Relaxed crystal structures

Rb2NaErF6 (Fm-3m), relaxed in r2SCAN:
{"group": "Fm-3m", "cell": {"a": 8.779}, "sites": [["Rb", "8c", 0.25, 0.25, 0.25], ["Na", "4a", 0, 0, 0], ["Er", "4b", 0.5, 0.5, 0.5], ["F", "24e", 0.257, 0, 0]]}

Rb2LiGaF6 (Fm-3m), relaxed in r2SCAN:
{"group": "Fm-3m", "cell": {"a": 8.156}, "sites": [["Rb", "8c", 0.25, 0.25, 0.25], ["Li", "4a", 0, 0, 0], ["Ga", "4b", 0.5, 0.5, 0.5], ["F", "24e", 0.2654, 0, 0]]}

Rb2LiAlF6 (Fm-3m), relaxed in r2SCAN:
{"group": "Fm-3m", "cell": {"a": 8.073}, "sites": [["Rb", "8c", 0.25, 0.25, 0.25], ["Li", "4a", 0, 0, 0], ["Al", "4b", 0.5, 0.5, 0.5], ["F", "24e", 0.2729, 0, 0]]}

Rb2LiAlF6 (R-3m), relaxed in r2SCAN:
{"group": "R-3m", "cell": {"a": 5.787, "c": 28.306}, "sites": [["Rb", "6c", 0, 0, 0.131], ["Rb", "6c", 0, 0, 0.2887], ["Li", "3a", 0, 0, 0], ["Li", "3b", 0, 0, 0.5], ["Al", "6c", 0, 0, 0.4114], ["F", "18h", 0.1427, -0.1427, 0.4522], ["F", "18h", 0.1512, -0.1512, 0.6235]]}

Rb2LiYF6 (Fm-3m), relaxed in r2SCAN:
{"group": "Fm-3m", "cell": {"a": 8.527}, "sites": [["Rb", "8c", 0.25, 0.25, 0.25], ["Li", "4a", 0, 0, 0], ["Y", "4b", 0.5, 0.5, 0.5], ["F", "24e", 0.2459, 0, 0]]}

Rb2LiAlF6 (P4/mmm), relaxed in r2SCAN:
{"group": "P4/mmm", "cell": {"a": 5.997, "c": 3.799}, "sites": [["Rb", "2e", 0, 0.5, 0.5], ["Li", "1c", 0.5, 0.5, 0], ["Al", "1a", 0, 0, 0], ["F", "1b", 0, 0, 0.5], ["F", "1d", 0.5, 0.5, 0.5], ["F", "4j", 0.211, 0.211, 0]]}

Rb2LiGaF6 (P4/mmm), relaxed in r2SCAN:
{"group": "P4/mmm", "cell": {"a": 5.944, "c": 3.959}, "sites": [["Rb", "2e", 0, 0.5, 0.5], ["Li", "1c", 0.5, 0.5, 0], ["Ga", "1a", 0, 0, 0], ["F", "1b", 0, 0, 0.5], ["F", "1d", 0.5, 0.5, 0.5], ["F", "4j", 0.2223, 0.2223, 0]]}

Rb2LiScF6 (P4/mmm), relaxed in r2SCAN:
{"group": "P4/mmm", "cell": {"a": 5.96, "c": 4.135}, "sites": [["Rb", "2e", 0, 0.5, 0.5], ["Li", "1c", 0.5, 0.5, 0], ["Sc", "1a", 0, 0, 0], ["F", "1b", 0, 0, 0.5], ["F", "1d", 0.5, 0.5, 0.5], ["F", "4j", 0.2358, 0.2358, 0]]}

Rb2LiAlF6 (P4/mmm), relaxed in r2SCAN:
{"group": "P4/mmm", "cell": {"a": 5.867, "c": 11.62}, "sites": [["Rb", "4i", 0, 0.5, 0.167], ["Rb", "2e", 0, 0.5, 0.5], ["Li", "1a", 0, 0, 0], ["Li", "2h", 0.5, 0.5, 0.3408], ["Al", "1c", 0.5, 0.5, 0], ["Al", "2g", 0, 0, 0.3309], ["F", "4j", 0.2795, 0.2795, 0], ["F", "8r", 0.2172, 0.2172, 0.3346], ["F", "2g", 0, 0, 0.1732], ["F", "2h", 0.5, 0.5, 0.1585], ["F", "1b", 0, 0, 0.5], ["F", "1d", 0.5, 0.5, 0.5]]}

Rb2LiAlF6 (I4/mmm), relaxed in r2SCAN:
{"group": "I4/mmm", "cell": {"a": 5.781, "c": 63.249}, "sites": [["Rb", "4c", 0, 0.5, 0], ["Rb", "8g", 0, 0.5, 0.0623], ["Rb", "8g", 0, 0.5, 0.1249], ["Rb", "8g", 0, 0.5, 0.1875], ["Rb", "4d", 0, 0.5, 0.25], ["Li", "4e", 0, 0, 0.0939], ["Li", "4e", 0, 0, 0.2187], ["Li", "4e", 0, 0, 0.3438], ["Li", "4e", 0, 0, 0.4708], ["Al", "4e", 0, 0, 0.0315], ["Al", "4e", 0, 0, 0.1562], ["Al", "4e", 0, 0, 0.2813], ["Al", "4e", 0, 0, 0.4064], ["F", "2a", 0, 0, 0], ["F", "2b", 0, 0, 0.5], ["F", "4e", 0, 0, 0.0604], ["F", "4e", 0, 0, 0.1271], ["F", "4e", 0, 0, 0.1853], ["F", "4e", 0, 0, 0.2522], ["F", "4e", 0, 0, 0.3103], ["F", "4e", 0, 0, 0.3773], ["F", "4e", 0, 0, 0.4353], ["F", "16m", 0.2203, 0.2203, 0.0308], ["F", "16m", 0.2239, 0.2239, 0.1562], ["F", "16m", 0.2239, 0.2239, 0.2813], ["F", "16m", 0.2241, 0.2241, 0.4063]]}

Rb2LiAlF6 (Pmm2), relaxed in r2SCAN:
{"group": "Pmm2", "cell": {"a": 5.931, "b": 11.385, "c": 6.09}, "sites": [["Rb", "2g", 0, 0.1707, 0.5085], ["Rb", "2h", 0.5, 0.1628, -0.0375], ["Rb", "1b", 0, 0.5, 0.5065], ["Rb", "1d", 0.5, 0.5, -0.044], ["Li", "1a", 0, 0, 0.0744], ["Li", "2h", 0.5, 0.3403, 0.4023], ["Al", "1c", 0.5, 0, 0.4645], ["Al", "2g", 0, 0.33, 0.0064], ["F", "2e", 0.2775, 0, 0.2535], ["F", "2e", 0.287, 0, 0.6757], ["F", "4i", 0.2192, 0.3343, 0.2145], ["F", "4i", 0.2103, 0.3334, 0.7962], ["F", "2g", 0, 0.1695, 0.0111], ["F", "2h", 0.5, 0.1618, 0.4592], ["F", "1b", 0, 0.5, 0.01], ["F", "1d", 0.5, 0.5, 0.4665]]}

Rb2NaBiF6 (P21/c), relaxed in r2SCAN:
{"group": "P2_1/n", "cell": {"a": 6.359, "b": 6.331, "c": 8.97, "beta": 90.16}, "sites": [["Rb", "4e", 0.5038, 0.98, 0.249], ["Na", "2d", 0, 0, 0.5], ["Bi", "2a", 0, 0, 0], ["F", "4e", 0.0542, 0.0094, 0.2488], ["F", "4e", 0.7244, 0.2216, 0.0279], ["F", "4e", 0.2213, 0.276, 0.9712]]}

Rb2LiAlF6 (Fm-3m), relaxed in PBEsol:
{"group": "Fm-3m", "cell": {"a": 8.068}, "sites": [["Rb", "8c", 0.25, 0.25, 0.25], ["Li", "4a", 0, 0, 0], ["Al", "4b", 0.5, 0.5, 0.5], ["F", "24e", 0.2721, 0, 0]]}
